Relaxed surfaces of Mg2VRh5B2 (P4/mbm)

Miller indices refer to the conventional cell with roughly a = 9.3 Å, c = 2.9 Å. A slab's termination, or an adsorbate's site, needn't be the most stable one. Unless it was free, the lattice is the bulk crystal's, which may come from another functional.

A (100) slab (8 B, 8 Mg, 20 Rh and 4 V atoms, net moment 0.2 μB), relaxed in PBEsol with the first 20 atoms held:
40
Lattice="2.8853 0 0 0 9.3198 0 0 0 32.7119" pbc="T T F"
B 0 1.155 11.94
Rh 1.443 2.665 12.435
Rh 1.443 0 13.095
V 0 4.66 13.095
Rh 1.443 6.654 13.755
B 0 8.165 14.25
Mg 0 1.643 14.738
Rh 1.443 4 15.09
Rh 1.443 8.66 15.76
Mg 0 6.303 16.112
B 0 3.505 16.6
Rh 1.443 1.995 17.095
V 0 0 17.755
Rh 1.443 4.66 17.755
Rh 1.443 7.325 18.415
B 0 5.815 18.91
Mg 0 3.017 19.398
Rh 1.443 0.66 19.75
Rh 1.443 5.32 20.42
Mg 0 7.677 20.772
B 0 3.386 7.684
Rh 1.443 1.966 7.929
Rh 1.443 4.735 8.343
V 0 9.261 8.461
Rh 1.443 7.4 9.189
B 0 5.864 9.526
Mg 0 3.08 10.129
Rh 1.443 0.668 10.421
Rh 1.443 5.301 11.073
Mg 0 7.665 11.485
B 0 1.186 21.283
Rh 1.443 2.715 21.683
Rh 1.443 0.053 22.399
V 0 4.638 22.588
Rh 1.443 6.705 22.964
B 0 8.228 23.638
Mg 0 1.701 24.078
Rh 1.443 4.063 24.35
Rh 1.443 8.586 25.033
Mg 0 6.219 25.305

A (210) slab (12 B, 12 Mg, 30 Rh and 6 V atoms, net moment 2.1 μB), relaxed in PBEsol with the first 20 atoms held:
60
Lattice="2.8853 0 0 0 20.8397 0 0 0 26.3164" pbc="T T F"
Mg 0 12.384 11.448
Mg 0 0.735 12.062
V 0 4.168 12.183
Rh 1.443 10.118 12.188
Rh 1.443 14.588 12.183
Rh 1.443 19.058 12.178
Mg 0 7.601 12.303
Mg 0 16.792 12.917
Rh 1.443 2.679 13.665
Rh 1.443 5.65 13.672
B 0 14.071 13.733
B 0 19.29 13.75
Rh 1.443 12.499 13.965
Rh 1.443 0 14.267
V 0 10.42 14.267
Rh 1.443 8.341 14.569
B 0 1.55 14.783
B 0 6.769 14.801
Rh 1.443 15.19 14.862
Rh 1.443 18.161 14.868
Mg 0 20.637 7.472
Rh 1.443 2.06 8.021
Mg 0 9.11 7.973
V 0 12.536 8.014
Rh 1.443 6.605 8.067
Rh 1.443 18.382 8.104
Mg 0 16.009 8.195
Mg 0 4.279 8.776
B 0 1.626 9.427
B 0 6.773 9.501
Rh 1.443 11.033 9.45
Rh 1.443 14.024 9.465
Rh 1.443 0.021 9.9
V 0 18.755 9.924
Rh 1.443 8.352 10.138
Rh 1.443 16.691 10.495
B 0 9.904 10.596
B 0 15.102 10.626
Rh 1.443 2.734 10.704
Rh 1.443 5.675 10.74
Mg 0 4.042 15.602
Mg 0 13.213 16.218
Rh 1.443 6.224 16.315
Rh 1.443 10.736 16.305
V 0 16.691 16.341
Rh 1.443 1.771 16.375
Mg 0 20.066 16.407
Mg 0 8.419 16.979
Rh 1.443 15.238 17.879
Rh 1.443 4.119 18.041
Rh 1.443 18.107 17.961
B 0 5.759 18.09
B 0 10.874 18.067
V 0 2.157 18.412
Rh 1.443 12.496 18.444
Rh 1.443 0.025 18.606
B 0 13.987 18.562
B 0 19.376 18.693
Rh 1.443 9.685 18.825
Rh 1.443 6.933 18.877

A (310) slab (16 B, 16 Mg, 40 Rh and 8 V atoms, net moment 1.5 μB), relaxed in PBEsol with the first 29 atoms held:
80
Lattice="2.8853 0 0 0 29.4717 0 0 0 25.9265" pbc="T T F"
Rh 1.443 10.105 11.049
Rh 1.443 1.691 11.056
Rh 1.443 7.368 11.266
Rh 1.443 22.104 11.266
Rh 1.443 4.631 11.483
Rh 1.443 13.045 11.476
Rh 1.443 26.529 11.894
B 0 8.829 11.997
Mg 0 29.037 12.135
Mg 0 24.182 12.305
V 0 2.947 12.74
Rh 1.443 15.582 12.745
V 0 17.683 12.74
Rh 1.443 19.784 12.735
B 0 21.373 12.728
B 0 13.993 12.752
Mg 0 11.184 13.174
Mg 0 6.329 13.344
B 0 26.537 13.483
Rh 1.443 8.837 13.586
Rh 1.443 1.264 13.996
Rh 1.443 22.321 14.003
Rh 1.443 13.262 14.213
Rh 1.443 27.998 14.213
Rh 1.443 4.204 14.423
Rh 1.443 25.261 14.43
Rh 1.443 17.688 14.841
B 0 29.459 14.944
Mg 0 20.196 15.082
Mg 0 28.722 7.447
Mg 0 24.051 7.547
Rh 1.443 26.41 7.764
B 0 14.886 7.99
Rh 1.443 1.41 8.306
Rh 1.443 10.639 8.292
Rh 1.443 16.355 8.262
Rh 1.443 19.175 8.301
Rh 1.443 13.609 8.639
Rh 1.443 21.861 8.552
B 0 17.891 8.895
Rh 1.443 5.874 8.979
Mg 0 8.408 9.152
Mg 0 3.496 9.383
B 0 0.786 9.643
V 0 26.504 9.621
V 0 11.746 9.716
B 0 22.762 9.695
Rh 1.443 24.413 9.904
Rh 1.443 28.602 9.881
Mg 0 20.053 10.336
B 0 5.91 10.432
Mg 0 15.255 10.428
Rh 1.443 17.698 10.659
Mg 0 15.322 15.222
Rh 1.443 6.753 15.605
Rh 1.443 10.939 15.574
B 0 5.169 15.725
B 0 12.528 15.671
V 0 23.583 15.668
V 0 8.859 15.875
Mg 0 2.375 16.066
Mg 0 26.91 16.23
B 0 17.62 16.508
Rh 1.443 29.45 16.544
Rh 1.443 13.409 16.981
Rh 1.443 21.895 16.979
Rh 1.443 19.111 17.205
Rh 1.443 4.543 17.275
Rh 1.443 16.284 17.295
B 0 20.581 17.517
Rh 1.443 24.687 17.482
Rh 1.443 8.964 17.735
Mg 0 11.306 17.977
Mg 0 6.691 18.068
B 0 3.458 18.358
B 0 25.824 18.389
Rh 1.443 2.035 18.492
Rh 1.443 27.302 18.514
V 0 14.702 18.6
V 0 29.393 18.603

A (110) slab (16 B, 16 Mg, 40 Rh and 8 V atoms, net moment 2.1 μB), relaxed in PBEsol with the first 28 atoms held:
80
Lattice="5.7707 0 0 0 13.1802 0 0 0 27.7402" pbc="T T F"
Mg 0 0.972 12.452
Mg 2.885 0.972 12.452
Rh 1.443 3.295 12.452
Rh 4.328 3.295 12.452
Mg 0 5.618 12.452
Mg 2.885 5.618 12.452
B 0 8.251 12.452
B 2.885 8.251 12.452
Rh 1.443 9.885 12.452
Rh 4.328 9.885 12.452
B 0 11.519 12.452
B 2.885 11.519 12.452
Rh 1.443 7.534 13.87
Rh 4.328 7.534 13.87
Rh 1.443 12.236 13.87
Rh 4.328 12.236 13.87
B 0 3.295 14.086
B 2.885 3.295 14.086
Rh 1.443 1.877 14.803
Rh 4.328 1.877 14.803
Rh 1.443 4.713 14.803
Rh 4.328 4.713 14.803
Mg 0 9.885 14.775
Mg 2.885 9.885 14.775
V 0 0 15.747
V 2.885 0 15.747
V 0 6.59 15.747
V 2.885 6.59 15.747
Rh 1.443 0.982 7.512
Rh 4.328 0.982 7.512
B 0 9.862 7.769
B 2.885 9.862 7.769
Mg 0 3.242 8.227
Mg 2.885 3.242 8.227
Rh 1.443 11.263 8.235
Rh 4.328 11.263 8.235
Rh 1.443 8.473 8.287
Rh 4.328 8.473 8.287
V 0 0.044 9.06
V 2.885 0.044 9.06
V 0 6.567 9.146
V 2.885 6.567 9.146
Rh 1.443 4.7 10.059
Rh 4.328 4.7 10.059
Rh 1.443 1.878 10.159
Rh 4.328 1.878 10.159
Mg 0 9.902 10.19
Mg 2.885 9.902 10.19
B 0 3.317 10.826
B 2.885 3.317 10.826
Rh 1.443 7.506 11.015
Rh 4.328 7.506 11.015
Rh 1.443 12.252 11.027
Rh 4.328 12.252 11.027
Rh 1.443 8.473 16.649
Rh 4.328 8.473 16.649
Mg 0 3.305 16.723
Mg 2.885 3.305 16.723
Rh 1.443 11.309 16.692
Rh 4.328 11.309 16.692
Rh 1.443 5.626 17.56
Rh 4.328 5.626 17.56
B 0 9.874 17.571
B 2.885 9.874 17.571
Rh 1.443 0.851 17.738
Rh 4.328 0.851 17.738
B 0 1.834 18.799
B 2.885 1.834 18.799
Mg 0 7.608 18.912
Mg 2.885 7.608 18.912
Rh 1.443 9.89 19.049
Rh 4.328 9.89 19.049
Mg 0 12.152 18.975
Mg 2.885 12.152 18.975
Rh 1.443 3.274 19.076
Rh 4.328 3.274 19.076
B 0 4.966 19.118
B 2.885 4.966 19.118
Rh 1.443 5.787 20.268
Rh 4.328 5.787 20.268

A (311) slab (20 B, 20 Mg, 50 Rh and 10 V atoms, net moment 1.8 μB), relaxed in PBEsol:
100
Lattice="9.7562 0 0 -2.56 12.4592 0 0 0 24.862" pbc="T T F"
Rh 3.212 11.714 7.501
B 1.634 3.467 7.916
Mg 0.262 7.089 7.869
Mg 4.852 9.166 7.977
Rh 2.601 1.652 8.087
B 6.925 0.778 8.327
Rh -0.205 4.376 8.297
V 7.172 5.416 8.252
Rh 7.381 8.099 8.297
B 7.341 10.13 8.331
Rh 2.327 5.474 8.402
V 1.095 11.615 8.361
Rh 5.875 11.719 8.406
Mg -0.087 1.626 8.493
Rh 7.05 2.918 8.536
Mg 4.414 3.657 8.516
Rh 4.903 6.472 8.618
B 3.034 7.484 8.632
Rh 2.204 9.419 8.819
Rh -1.284 11.696 9.277
Rh 5.068 1.06 9.372
B 0.816 5.323 9.817
Mg -0.469 9.162 9.855
Rh 1.738 3.359 10.037
Mg 3.937 11.048 10.105
Rh -1.112 6.293 10.186
V 2.717 1.082 10.329
V 6.333 7.303 10.273
Rh 6.551 9.853 10.298
B 6.585 12.005 10.328
Rh 7.626 1.071 10.409
B 6.112 2.633 10.35
Rh 1.46 7.326 10.365
Rh 6.176 4.765 10.509
Rh 4.015 8.291 10.582
Mg 8.788 3.505 10.691
Mg 3.482 5.468 10.793
Rh 1.196 11.286 10.793
B 2.161 9.32 10.886
Rh 0.416 1.098 11.42
Rh 4.234 2.878 11.403
B -0.058 7.144 11.867
Rh 0.832 5.19 11.967
Mg -1.368 10.97 12.001
Mg 5.618 0.451 12.137
Rh 7.831 8.123 12.278
Rh 5.682 11.666 12.296
B 8.285 1.355 12.438
V 1.891 2.917 12.431
Rh 6.77 2.917 12.431
B 5.254 4.478 12.424
Rh 0.611 9.146 12.431
V 5.49 9.146 12.431
Rh 5.297 6.627 12.566
Rh 3.148 10.169 12.584
Mg 7.921 5.382 12.725
Rh 2.951 0.644 12.895
Mg 2.591 7.322 12.861
B 1.281 11.149 12.995
Rh 3.367 4.735 13.442
Rh -0.451 2.955 13.459
B -0.938 8.973 13.976
Mg 0.301 0.365 14.069
Rh 0.027 7.007 14.069
Mg 4.751 2.328 14.171
Rh 6.965 10.002 14.28
Rh 7.363 1.069 14.353
B 7.427 3.201 14.512
V 1.066 4.752 14.533
Rh 5.913 4.763 14.453
B 4.394 6.288 14.534
Rh -0.237 10.967 14.497
Rh 4.428 8.44 14.564
V 4.646 10.99 14.589
Rh 2.335 12 14.676
Rh 2.045 2.474 14.825
Mg 7.042 7.245 14.757
B 2.967 0.511 15.045
Mg 1.691 9.13 15.007
Rh 8.471 4.773 15.49
Rh 2.507 6.596 15.585
Rh -0.982 8.874 16.043
B -1.812 10.809 16.23
Rh 6.076 11.821 16.244
Mg 9.125 2.176 16.346
Rh 6.489 2.916 16.326
Mg 3.87 4.207 16.369
Rh 1.456 0.36 16.46
B 6.614 5.055 16.535
Rh 5.104 6.574 16.456
V 0.128 6.678 16.501
B 3.638 8.163 16.531
V 6.367 0.417 16.61
Rh 3.988 1.458 16.565
Rh 3.598 10.193 16.565
Rh 1.182 4.182 16.775
B 2.149 2.366 16.947
Mg 6.127 9.126 16.885
Mg 0.961 11.203 16.993
Rh 7.767 6.578 17.361
